Relaxed structures: amorphous SiO2/HfO2 with an oxide layer of 50% Pa and 50% Ti

Each slab has the added oxide between SiO2 below and HfO2 above. Learned potentials melted, quenched and relaxed it. DFT then relaxed only its middle, for up to 12 steps.

A slab (Hf24O114Pa4Si24Ti4), relaxed in r2SCAN:
170
Lattice="10.5 0 0 0 10.5 0 0 0 29" pbc="T T F"
O 4.05 3.231 5.027
O 6.595 4.036 5.1
O 1.349 4.02 5.28
O 7.47 6.649 5.29
O 6.12 1.372 5.437
O 5.039 7.69 5.445
O 3.249 5.728 5.51
Si 5.555 2.891 5.612
O 6.96 9.418 5.647
O 9.084 4.483 5.698
Si 2.902 4.169 5.76
Si 7.578 5.099 5.864
Si 6.583 7.89 5.926
O 8.576 0.774 6.118
Si 0.034 3.964 6.264
Si 3.808 7.034 6.274
Si 7.029 0.372 6.373
O 2.605 8.134 6.384
O 0.534 10.145 6.616
O 0.008 2.388 6.652
Si 9.966 0.881 6.928
O 5.448 2.96 7.218
Si 1.488 8.949 7.27
O 2.979 3.756 7.351
O 6.995 5.216 7.399
O 0.316 5.029 7.456
O 4.504 6.445 7.648
O 6.71 7.757 7.551
O 0.514 7.755 7.826
O 6.599 0.377 7.997
Si 6.077 6.374 8.118
Si 4.164 3.02 8.175
O 2.411 9.719 8.355
O 9.461 0.794 8.458
Si 0.559 6.25 8.466
O 3.743 1.508 8.584
O 2.002 5.934 9.186
Si 3.274 0.18 9.377
O 4.282 4.169 9.362
Si 6.109 0.44 9.534
O 9.807 6.252 9.503
O 6.268 6.227 9.671
O 9.341 8.834 9.668
O 4.748 10.02 9.734
Si 9.033 10.422 9.796
Si 3.002 4.954 10.036
O 5.818 1.909 10.124
O 7.482 10.447 10.268
Si 9.456 7.462 10.509
O 2.181 3.693 10.637
O 2.407 0.697 10.657
O 9.932 0.447 11.074
Si 6.666 6.318 11.21
O 3.564 5.856 11.277
O 8.108 7.121 11.379
O 0.194 7.569 11.541
O 8.049 2.589 11.85
Pa 1.384 2.221 11.862
O 0.01 3.648 11.945
O 5.63 7.423 11.858
O 6.653 4.925 11.957
Pa 6.1 2.692 12.133
Si 4.105 7.043 12.279
O 2.948 8.14 12.439
Si 9.879 0.056 12.704
O 4.273 3.534 12.672
O 5.446 0.752 12.985
Ti 1.152 7.973 12.985
O 0.779 9.773 13.001
O 8.599 9.655 13.104
O 10.151 1.527 13.323
Hf 9.104 3.495 13.401
Ti 3.157 4.644 13.62
O 1.532 5.903 13.574
O 4.259 6.284 13.72
O 2.043 3.106 13.802
O 8.955 5.517 13.793
Pa 7.847 7.891 14.107
O 7.376 2.722 14.331
O 10.277 7.633 14.332
O 5.636 8.803 14.309
Si 5.2 10.4 14.339
Ti 0.085 5.822 14.717
O 3.679 0.131 14.91
O 10.39 3.82 14.964
O 6.847 6.663 15.231
O 6.267 0.498 15.433
O 3.333 4.619 15.397
Si 7.39 1.647 15.548
O 8.879 0.988 15.63
O 2.976 8.311 15.849
Hf 1.665 3.521 15.896
Pa 4.639 7.011 15.924
O 8.431 8.912 15.889
O 0.513 9.883 16.175
Ti 2.468 10.094 16.205
O 0.899 5.578 16.422
Si 9.44 10.132 16.351
O 1.812 1.641 16.456
O 7.025 2.366 16.934
O 5.439 5.195 17.068
O 5.657 8.268 17.197
O 4.366 2.49 17.763
O 8.688 4.293 17.883
O 3.463 6.57 17.916
O 8.844 10.299 17.902
O 3.225 10.43 17.864
O 2.242 3.895 17.968
Si 5.93 2.169 18.091
Hf 7.112 5.354 18.266
Hf 1.508 5.944 18.35
O 7.97 7.236 18.269
Hf 7.1 9.088 18.358
Hf 1.972 1.668 18.502
O 0.467 7.598 18.615
O 6.036 0.64 18.698
Hf 4.259 4.405 18.652
O 0.122 2.329 18.941
O 6.163 3.481 19.052
O 0.998 0.076 19.275
Hf 9.378 3.699 19.636
O 5.573 5.834 19.557
Hf 9.676 0.406 19.701
O 0.178 5.301 19.7
Hf 9.453 7.093 19.716
Hf 4.276 10.481 19.715
Hf 4.263 7.277 19.756
O 5.669 8.845 19.754
O 3.204 1.716 20.1
O 2.971 5.565 20.055
O 8.518 9.026 20.089
O 8.401 1.946 20.199
O 8.172 5.438 20.169
O 3.11 8.923 20.194
O 4.271 0.188 21.825
O 9.519 0.189 21.819
O 4.268 3.684 21.826
O 9.517 3.686 21.821
O 4.266 7.183 21.82
O 9.515 7.184 21.814
O 1.74 0.188 22.019
O 6.987 0.184 22.016
O 1.738 3.685 22.02
O 6.987 3.683 22.019
O 1.734 7.186 22.009
O 6.985 7.184 22.008
Hf 2.854 1.937 22.31
Hf 8.103 1.934 22.303
Hf 2.851 5.437 22.304
Hf 8.101 5.435 22.298
Hf 2.852 8.934 22.301
Hf 8.101 8.934 22.296
Hf 0.265 0.184 23.407
Hf 5.516 0.182 23.41
Hf 0.263 3.685 23.409
Hf 5.515 3.683 23.411
Hf 0.263 7.185 23.401
Hf 5.515 7.182 23.404
O 1.408 1.936 23.834
O 4.217 1.938 23.79
O 6.66 1.932 23.83
O 9.466 1.937 23.781
O 1.407 5.438 23.828
O 4.216 5.438 23.781
O 6.66 5.436 23.825
O 9.464 5.44 23.777
O 1.409 8.932 23.826
O 4.218 8.933 23.776
O 6.661 8.93 23.826
O 9.467 8.936 23.771

A slab (Hf24O114Pa4Si24Ti4), relaxed in r2SCAN:
170
Lattice="10.5 0 0 0 10.5 0 0 0 29" pbc="T T F"
O 5.556 5.339 5.166
O 2.915 6.08 5.193
O 3.831 10.454 5.206
O 4.749 7.971 5.287
O 6.627 9.704 5.31
O 1.243 9.675 5.441
O 7.293 3.114 5.718
Si 4.431 6.442 5.672
O 9.223 9.119 5.708
Si 5.069 9.499 5.745
O 1.045 4.351 5.827
O 0.517 7.113 5.825
Si 2.395 0.167 6.004
O 1.891 1.73 6.059
O 9.864 2.401 6.13
Si 1.555 5.878 6.083
Si 6.113 4.17 6.165
Si 0.204 8.68 6.217
Si 7.862 9.688 6.386
Si 0.844 2.901 6.563
O 4.822 3.277 6.637
Si 8.362 2.306 6.696
O 8.015 0.734 6.875
O 4.457 6.346 7.286
O 5.171 9.845 7.344
O 6.718 4.893 7.503
O 2.683 10.059 7.491
O 7.599 8.615 7.601
O 1.917 5.953 7.664
O 0.293 8.938 7.824
Si 4.509 2.993 8.217
O 8.348 3.036 8.167
O 0.941 3.118 8.177
Si 3.371 5.82 8.349
Si 4.021 10.445 8.326
O 3.85 1.557 8.416
Si 7.117 3.914 8.747
O 3.652 4.265 8.766
O 5.881 2.926 9.051
Si 8.12 8.409 9.155
Si 0.291 9.709 9.237
O 0.627 0.786 9.309
O 8.834 6.942 9.311
Si 0.628 2.386 9.61
O 3.356 6.873 9.602
O 9.213 9.539 9.636
O 4.098 9.917 9.84
O 0.868 6.431 9.879
O 1.465 8.955 10.09
O 7.605 4.466 10.152
O 6.923 8.422 10.251
O 9.741 2.775 10.351
Si 2.031 7.435 10.361
Si 9.886 6.549 10.483
O 1.796 2.833 10.645
Si 8.819 3.89 11.083
O 9.704 5.2 11.309
Si 4.283 0.013 11.352
O 3.922 1.573 11.435
O 9.947 7.709 11.604
O 5.823 10.268 11.747
Si 6.483 8.78 11.768
Si 2.653 2.443 11.952
O 2.221 7.328 11.984
O 5.314 7.749 12.303
O 8.241 3.444 12.486
O 3.358 9.731 12.454
O 3.246 3.681 12.818
O 7.7 8.833 12.833
O 1.754 1.551 12.986
Ti 0.525 7.783 13.055
O 8.32 0.89 13.386
Ti 3.808 7.773 13.366
O 10.213 9.432 13.634
Si 8.61 9.867 13.734
O 0.13 6.375 14.036
Hf 7.86 2.697 14.223
O 2.023 8.359 14.18
O 3.547 6.129 14.307
Pa 2.179 10.437 14.288
Ti 3.323 4.364 14.508
O 5.96 2.447 14.556
O 4.492 8.841 14.733
O 1.623 4.011 15.187
O 7.693 4.599 15.175
O 3.666 1.075 15.329
O 8.074 9.575 15.277
O 9.095 1.85 15.701
O 6.413 6.986 15.7
O 0.916 0.607 15.763
Hf 6.141 8.946 15.894
Ti 5.048 1.948 16.025
Si 7.569 5.924 16.041
O 4.13 3.756 16.063
Pa 0.563 5.962 16.082
O 8.955 6.852 16.244
Hf 0.624 2.498 16.276
O 6.289 0.512 16.468
O 9.953 4.169 16.502
O 1.576 7.622 16.687
Pa 8.396 0.5 17.261
O 7.445 5.546 17.702
O 4.99 8.894 17.653
O 7.399 8.927 17.677
O 2.003 2.52 17.768
O 7.469 2.481 17.805
O 2.111 5.419 17.779
O 4.845 2.3 17.982
O 10.015 2.121 18.081
O 4.668 5.714 18.125
Pa 3.351 7.608 18.069
O 9.899 9.26 18.081
Hf 3.608 3.918 18.24
Hf 8.794 3.933 18.312
O 10.029 5.81 18.296
Hf 8.826 7.544 18.328
O 2.46 9.465 18.512
O 7.468 0.415 19.279
Hf 6.123 9.234 19.446
Hf 6.194 2.148 19.482
Hf 0.949 2.302 19.542
Hf 6.164 5.696 19.52
Hf 0.824 9.155 19.547
Hf 1.046 5.598 19.614
O 2.086 7.304 19.74
O 7.351 7.403 19.686
O 7.413 4.047 19.79
O 2.239 3.933 19.863
O 5.054 0.422 20.032
O 4.893 3.921 19.969
O 10.157 3.868 19.956
O 10.088 7.519 20.039
O 4.835 7.567 19.961
O 0.19 0.489 20.058
O 0.854 2.204 21.669
O 6.104 2.204 21.667
O 0.855 5.704 21.671
O 6.105 5.705 21.669
O 0.858 9.198 21.674
O 6.106 9.201 21.67
O 3.578 2.212 21.863
O 8.827 2.203 21.861
O 3.576 5.714 21.865
O 8.828 5.707 21.865
O 3.578 9.209 21.864
O 8.829 9.203 21.864
Hf 4.693 0.459 22.151
Hf 9.943 0.454 22.152
Hf 4.692 3.962 22.151
Hf 9.943 3.955 22.152
Hf 4.695 7.461 22.153
Hf 9.947 7.455 22.157
Hf 2.107 2.21 23.253
Hf 7.355 2.203 23.252
Hf 2.107 5.71 23.257
Hf 7.358 5.704 23.254
Hf 2.11 9.208 23.258
Hf 7.358 9.203 23.254
O 0.812 0.46 23.627
O 6.06 0.458 23.626
O 0.811 3.96 23.627
O 6.061 3.958 23.625
O 0.816 7.455 23.632
O 6.066 7.455 23.627
O 3.253 0.461 23.676
O 8.503 0.453 23.676
O 3.254 3.961 23.677
O 8.502 3.952 23.675
O 3.259 7.462 23.684
O 8.507 7.455 23.682

A slab (Hf24O114Pa4Si24Ti4), relaxed in r2SCAN:
170
Lattice="10.5 0 0 0 10.5 0 0 0 29" pbc="T T F"
O 7.792 6.409 5.116
O 9.318 0.576 5.229
O 5.131 6.697 5.224
O 4.4 3.028 5.306
O 6.5 4.325 5.269
O 0.735 9.336 5.253
O 9.634 3.344 5.399
O 1.735 3.892 5.491
O 2.828 7.731 5.513
O 7.236 1.981 5.554
O 10.344 5.91 5.607
Si 6.416 5.857 5.69
Si 8.843 1.992 5.889
Si 5.953 2.95 5.87
O 9.013 8.357 5.869
Si 0.259 4.372 6.01
Si 9.833 9.723 5.965
Si 9.035 6.769 6.071
Si 2.049 9.017 6.111
Si 3.193 3.701 6.219
O 2.794 10.474 6.218
Si 3.943 6.858 6.326
O 3.531 5.275 6.7
O 3.059 2.506 7.341
O 6.294 5.914 7.32
O 9.304 1.963 7.458
O 5.747 2.725 7.46
Si 2.815 0.906 7.571
O 0.318 4.396 7.637
O 8.743 6.346 7.644
O 4.352 7.884 7.562
O 1.593 8.544 7.593
O 9.842 10.011 7.566
Si 10.226 0.905 8.292
O 1.346 0.961 8.262
Si 7.461 5.685 8.422
O 3.918 0.04 8.456
O 7.516 4.09 8.739
Si 4.284 8.962 8.808
Si 6.296 3.041 8.915
O 1.502 6.4 8.945
Si 0.643 5.052 9.064
Si 1.643 8.002 9.141
O 6.884 1.746 9.689
O 5.025 3.611 9.748
O 3.113 8.361 9.729
O 5.604 8.998 9.747
O 9.775 1.01 9.821
O 1.473 3.902 9.845
O 7.018 6.348 9.804
O 9.855 5.414 10.013
O 0.707 8.607 10.31
Si 6.953 1.479 11.283
Si 5.945 9.066 11.339
Si 9.924 1.251 11.391
Si 1.548 3.541 11.413
Si 4.808 3.666 11.36
Si 6.795 6.086 11.392
O 6.988 10.353 11.52
Si 9.763 5.567 11.639
O 0.78 2.115 11.701
O 3.189 3.507 11.698
O 5.522 5.101 11.779
O 8.452 1.888 11.896
O 5.739 2.399 11.925
O 6.518 7.625 11.863
O 8.158 5.359 11.969
O 0.503 4.592 12.184
O 9.987 10.382 12.245
O 10.044 7.022 12.287
O 2.439 7.092 12.294
O 4.741 9.5 12.316
Pa 0.936 8.568 12.506
O 2.248 9.945 13.518
Ti 3.007 6.437 13.896
O 3.383 4.611 14.111
Pa 8.4 0.115 14.204
O 6.383 0.53 14.194
O 7.669 8.586 14.217
O 4.151 7.714 14.374
Pa 4.511 9.867 14.402
O 1.378 7.066 14.613
O 10.404 9.84 14.728
O 3.506 1.434 14.812
O 9.246 1.99 15.051
Hf 1.55 0.423 15.234
O 1.258 2.492 15.265
Ti 3.403 3.291 15.409
Si 10.295 2.958 15.806
O 9.852 4.536 15.803
O 6.316 6.211 15.824
Ti 7.264 7.725 15.782
O 5.075 3.558 15.986
Hf 0.347 6.335 16.125
O 9.207 7.492 16.146
O 5.781 9.04 16.073
O 2.866 9.725 16.122
O 2.122 4.865 16.291
O 8.242 10.265 16.344
Hf 6.045 4.77 17.241
O 0.764 0.178 17.382
O 3.084 2.746 17.545
O 10.39 2.738 17.482
O 7.903 5.697 17.707
O 0.798 7.929 17.657
Pa 9.376 9.39 17.716
O 7.415 8.175 17.805
O 7.436 3.227 17.86
O 4.12 5.181 17.943
Ti 2.407 4.461 18.027
O 0.479 5.366 18.014
O 3.927 8.026 18
Hf 5.63 9.287 18.062
Hf 2.404 9.474 18.152
O 4.168 0.157 18.328
Hf 9.197 4.342 18.269
O 6.84 0.204 18.663
O 9.321 0.531 19.203
Hf 0.466 1.654 19.213
Hf 3.723 1.855 19.294
O 5.967 5.667 19.325
Hf 7.449 1.864 19.355
Hf 4.156 6.666 19.421
Hf 7.591 6.848 19.396
O 2.083 0.521 19.55
Hf 0.6 6.832 19.469
O 2.336 5.746 19.57
O 9.338 8.272 19.672
O 5.58 2.648 19.781
O 9.26 3.004 19.843
O 2.059 3.101 19.776
O 9.27 5.712 19.819
O 5.761 8.196 19.852
O 2.094 8.315 19.872
O 0.448 1.844 21.498
O 3.945 1.845 21.498
O 7.446 1.846 21.499
O 0.447 7.096 21.49
O 3.948 7.097 21.49
O 7.449 7.097 21.491
O 0.448 4.371 21.688
O 3.944 4.371 21.685
O 7.446 4.373 21.687
O 0.447 9.623 21.687
O 3.952 9.624 21.687
O 7.45 9.626 21.684
Hf 2.196 3.254 21.98
Hf 5.695 3.257 21.977
Hf 9.196 3.256 21.979
Hf 2.2 8.508 21.97
Hf 5.7 8.508 21.971
Hf 9.198 8.508 21.973
Hf 0.448 0.591 23.081
Hf 3.95 0.592 23.081
Hf 7.449 0.592 23.081
Hf 0.449 5.844 23.075
Hf 3.946 5.844 23.073
Hf 7.447 5.845 23.075
O 2.196 7.137 23.443
O 5.698 7.14 23.445
O 9.2 7.138 23.447
O 2.195 1.885 23.456
O 5.693 1.889 23.453
O 9.199 1.887 23.453
O 2.198 4.695 23.505
O 5.695 4.699 23.499
O 9.196 4.697 23.502
O 2.2 9.942 23.5
O 5.702 9.945 23.503
O 9.196 9.943 23.505

A slab (Hf24O114Pa4Si24Ti4), relaxed in r2SCAN:
170
Lattice="10.5 0 0 0 10.5 0 0 0 29" pbc="T T F"
O 3.676 7.601 5.146
O 3.082 10.198 5.279
O 2.122 2.226 5.442
O 2.661 4.949 5.436
O 5.307 5.463 5.361
O 0.123 4.007 5.637
Si 3.829 6.07 5.743
O 5.762 9.239 5.652
Si 4.127 9.036 5.825
O 0.396 0.261 5.87
O 7.866 4.524 5.895
O 7.292 7.121 5.886
O 8.358 9.813 5.949
Si 1.979 0.696 6.018
O 8.884 2.026 5.995
Si 1.704 3.715 5.999
Si 6.698 5.622 6.242
Si 9.169 3.607 6.32
Si 7.172 8.71 6.318
Si 9.377 0.523 6.448
O 3.804 6.419 7.326
O 4.008 9.13 7.441
O 2.336 0.606 7.613
O 1.901 3.538 7.602
O 6.119 5.39 7.794
O 9.402 3.874 7.905
O 7.287 8.563 7.952
O 9.405 0.626 8.075
O 8.967 6.445 8.189
Si 3.455 10.267 8.437
Si 4.685 5.792 8.517
Si 9.754 5.168 8.81
O 0.86 5.498 8.862
Si 8.414 7.812 8.863
O 4.608 0.813 8.96
Si 2.037 4.285 9.001
O 9.748 8.78 9.085
O 3.605 4.713 9.154
Si 9.79 10.376 9.45
O 2.712 9.354 9.572
O 4.998 6.763 9.762
O 0.602 0.63 10.085
O 1.683 3.149 10.101
O 9.009 5.033 10.218
O 7.74 7.617 10.29
O 8.662 0.011 10.597
Si 4.859 0.807 10.657
Si 0.748 2.06 10.886
O 9.712 2.62 10.888
O 6.082 10.239 10.864
Si 2.8 9.348 11.189
Si 4.7 6.873 11.349
O 3.521 0.287 11.432
Si 9.373 4.086 11.451
O 5.291 2.088 11.593
Si 7.491 10.409 11.647
O 3.829 8.194 11.661
O 3.863 5.618 11.92
Si 7.598 7.476 11.854
O 1.353 9.114 11.943
O 0.254 4.69 12.093
O 6.138 6.89 12.126
O 1.237 1.998 12.428
O 8.192 4.164 12.513
O 7.47 1.163 12.637
O 8.917 6.917 12.578
O 7.66 9.018 12.579
Si 6.043 1.881 13.067
Ti 0.059 6.11 13.328
Si 3.437 5.417 13.479
Si 0.904 9.296 13.518
O 1.877 5.883 13.723
O 3.291 3.836 13.802
O 10.004 10.14 13.821
O 6.404 3.175 13.953
O 5.369 0.778 14.067
O 0.168 7.901 14.119
Pa 1.232 3.329 14.18
O 2.284 9.666 14.222
Ti 8.187 3.73 14.309
O 4.501 6.316 14.33
Ti 8.755 8.395 14.294
O 9.501 2.498 14.464
O 9.792 5.076 14.473
O 7.487 7.104 14.763
O 1.261 1.499 15.34
Pa 6.012 6.012 15.79
Hf 2.628 0.14 15.912
Ti 5.634 0.627 15.902
Pa 9.6 0.749 15.87
O 7.569 1.076 15.852
O 8.469 9.146 15.866
O 7.612 4.438 15.959
O 1.127 3.974 16.066
O 4.606 4.587 16.124
O 4.496 9.6 16.113
O 4.21 1.653 16.287
O 0.809 9.763 16.398
O 9.609 2.398 17.63
O 6.125 7.644 17.604
O 2.428 2.413 17.921
O 6.229 2.451 17.857
Pa 4.303 3.542 17.902
O 6.241 5.058 17.947
O 2.638 7.801 17.927
O 6.201 10.25 17.878
O 2.571 4.974 18.026
O 9.598 4.96 18
O 9.661 7.785 17.969
O 2.726 10.283 17.991
O 9.441 10.327 17.986
Hf 7.914 3.739 18.125
Hf 0.835 3.762 18.107
Hf 4.407 8.942 18.193
Hf 7.899 8.892 18.168
Hf 0.891 8.879 18.258
Hf 2.534 1.126 19.507
Hf 6.172 1.07 19.456
Hf 9.586 1.151 19.501
Hf 2.646 6.337 19.472
Hf 6.124 6.31 19.514
Hf 9.647 6.326 19.479
O 4.354 2.131 19.607
O 7.915 2.258 19.648
O 4.451 7.455 19.625
O 7.818 7.47 19.625
O 0.764 2.247 19.682
O 0.899 7.425 19.75
O 0.852 4.933 19.906
O 4.421 4.918 19.886
O 7.863 4.91 19.899
O 4.459 10.128 19.884
O 7.826 10.147 19.899
O 0.866 10.181 19.864
O 2.626 0.801 21.578
O 6.126 0.804 21.573
O 9.617 0.803 21.575
O 2.628 6.053 21.583
O 6.13 6.056 21.584
O 9.619 6.054 21.586
O 2.63 3.524 21.771
O 6.127 3.527 21.777
O 9.625 3.527 21.774
O 2.629 8.774 21.774
O 6.132 8.773 21.777
O 9.628 8.773 21.774
Hf 0.878 4.64 22.063
Hf 4.379 4.64 22.065
Hf 7.876 4.644 22.068
Hf 0.878 9.889 22.06
Hf 4.381 9.888 22.058
Hf 7.878 9.89 22.058
Hf 6.127 2.05 23.161
Hf 2.628 2.051 23.161
Hf 9.624 2.053 23.16
Hf 2.629 7.303 23.166
Hf 6.13 7.303 23.171
Hf 9.627 7.304 23.17
O 0.871 0.756 23.531
O 4.38 0.754 23.531
O 7.873 0.757 23.532
O 0.879 6.006 23.538
O 4.379 6.006 23.54
O 7.875 6.007 23.548
O 0.879 3.197 23.584
O 4.375 3.196 23.59
O 7.876 3.199 23.591
O 0.879 8.449 23.589
O 4.379 8.448 23.588
O 7.881 8.451 23.593

A slab (Hf24O114Pa4Si24Ti4), relaxed in r2SCAN:
170
Lattice="10.5 0 0 0 10.5 0 0 0 29" pbc="T T F"
O 2.317 4.683 5.008
O 4.77 3.497 5.202
O 10.159 4.002 5.171
O 4.715 6.122 5.279
O 7.372 3.883 5.561
Si 3.841 4.795 5.601
O 1.594 2.268 5.782
Si 1.159 3.825 5.797
O 6.919 7.622 5.813
O 6.469 1.469 6.034
Si 6.066 3.047 6.085
Si 8.874 3.632 6.122
O 2.811 0.039 6.155
O 8.157 9.908 6.155
Si 5.41 7.195 6.289
O 8.982 2.022 6.416
O 4.389 8.449 6.357
O 9.612 7.793 6.569
Si 7.846 0.887 6.712
Si 8.081 8.376 6.697
Si 2.26 1.358 6.931
Si 3.17 9.232 7.048
O 3.602 4.779 7.2
O 1.856 8.238 7.215
O 1.033 4.197 7.384
O 8.996 4.578 7.445
O 3.384 2.216 7.743
O 5.712 3.369 7.657
Si 0.318 7.854 7.69
O 5.585 6.609 7.804
O 1.217 0.791 8.034
Si 4.162 3.597 8.142
O 7.768 0.681 8.297
Si 10.361 4.846 8.298
O 7.567 8.204 8.256
O 3.718 9.927 8.424
O 0.245 6.421 8.464
O 10.392 9.069 8.666
Si 6.698 6.98 8.945
Si 0.52 10.456 9.211
O 7.515 5.638 9.38
O 7.923 2.836 9.589
Si 8.3 1.271 9.722
O 4.11 3.852 9.724
O 9.877 0.897 9.84
O 9.903 4.426 9.787
Si 3.304 10.306 9.958
Si 8.271 4.359 10.064
O 1.713 10.076 10.244
O 3.591 1.357 10.262
O 6.015 7.59 10.266
Si 3.458 2.849 10.824
O 4.189 9.41 10.927
O 1.927 3.363 11.068
O 7.734 0.73 11.169
Si 5.329 8.409 11.467
O 7.903 4.343 11.623
O 1.595 5.864 11.989
O 4.2 2.881 12.269
Si 1.337 4.281 12.289
O 6.41 9.306 12.27
O 4.594 7.466 12.543
O 10.3 4.015 12.637
Si 7.561 10.377 12.575
O 1.739 8.574 12.897
Si 1.186 7.033 13.045
O 10.074 7.059 13.047
O 8.83 9.388 13.028
O 10.018 1.401 13.078
Pa 8.459 3.256 13.325
O 2.495 1.149 13.369
Si 3.24 2.586 13.557
O 2.191 3.824 13.622
O 7.339 0.957 13.788
O 6.523 3.981 13.876
Si 9.172 8.05 13.955
Pa 0.647 0.173 14.056
Pa 3.631 8.235 14.283
O 1.988 6.64 14.442
O 4.465 10.049 14.397
O 8.065 7.133 14.65
O 4.097 2.505 14.957
O 8.931 4.123 15.118
O 10.171 8.72 15.067
O 5.339 7.624 15.368
O 2.187 9.623 15.446
Hf 5.585 4.1 15.519
O 1.402 1.615 15.577
O 3.943 5.252 15.699
O 9.261 1.181 15.764
O 7.465 9.445 15.842
Hf 3.547 0.657 15.856
Ti 7.536 0.731 15.876
Ti 6.927 7.679 16.062
O 6.491 2.461 16.343
O 0.319 5.995 16.32
Ti 2.275 5.656 16.354
O 6.776 5.588 16.503
Hf 9.037 5.126 16.778
O 5.146 0.069 16.914
Hf 0.357 8.036 16.995
O 2.432 7.329 17.18
Pa 0.428 1.612 17.431
O 0.074 10.081 17.511
O 8.892 7.196 17.563
O 2.593 0.91 17.721
O 10.025 3.61 17.689
O 2.258 4.379 17.663
O 7.572 0.678 17.915
O 6.256 7.844 17.894
O 7.668 4.178 18.339
Hf 6.326 2.347 18.413
O 5.01 3.903 18.488
Hf 6.075 5.836 18.534
Ti 5.757 9.62 18.461
O 0.62 7.58 18.889
O 4.161 9.102 19.046
O 4.242 6.193 19.198
O 5.079 1.075 19.301
Hf 3.14 4.282 19.45
Hf 2.634 7.583 19.427
O 10 1.791 19.452
Hf 3.187 0.518 19.62
Hf 8.601 0.26 19.699
Hf 9.096 3.685 19.684
Hf 9.177 7.28 19.701
O 9.866 5.448 19.831
O 2.33 2.404 19.975
O 7.242 6.158 20.05
O 9.593 9.204 20.021
O 6.92 9.559 19.989
O 7.457 2.295 20.104
O 2.006 9.427 20.135
O 2.007 5.769 20.153
O 3.198 0.577 21.729
O 8.45 0.57 21.737
O 3.196 4.079 21.733
O 8.447 4.076 21.737
O 3.192 7.586 21.731
O 8.444 7.575 21.736
O 0.673 0.578 21.924
O 5.924 0.577 21.93
O 0.671 4.079 21.925
O 5.923 4.077 21.931
O 0.668 7.58 21.925
O 5.919 7.577 21.928
Hf 1.789 2.328 22.215
Hf 7.039 2.326 22.223
Hf 1.785 5.831 22.216
Hf 7.036 5.829 22.221
Hf 1.788 9.329 22.213
Hf 7.037 9.327 22.221
Hf 4.451 0.576 23.315
Hf 9.706 0.574 23.317
Hf 4.452 4.076 23.318
Hf 9.703 4.076 23.318
Hf 4.448 7.578 23.316
Hf 9.701 7.577 23.317
O 0.352 2.326 23.738
O 3.16 2.329 23.686
O 5.6 2.326 23.743
O 8.412 2.329 23.692
O 0.35 5.828 23.74
O 3.156 5.833 23.687
O 5.597 5.828 23.744
O 8.41 5.829 23.691
O 0.352 9.327 23.74
O 3.159 9.333 23.687
O 5.599 9.325 23.743
O 8.41 9.326 23.694
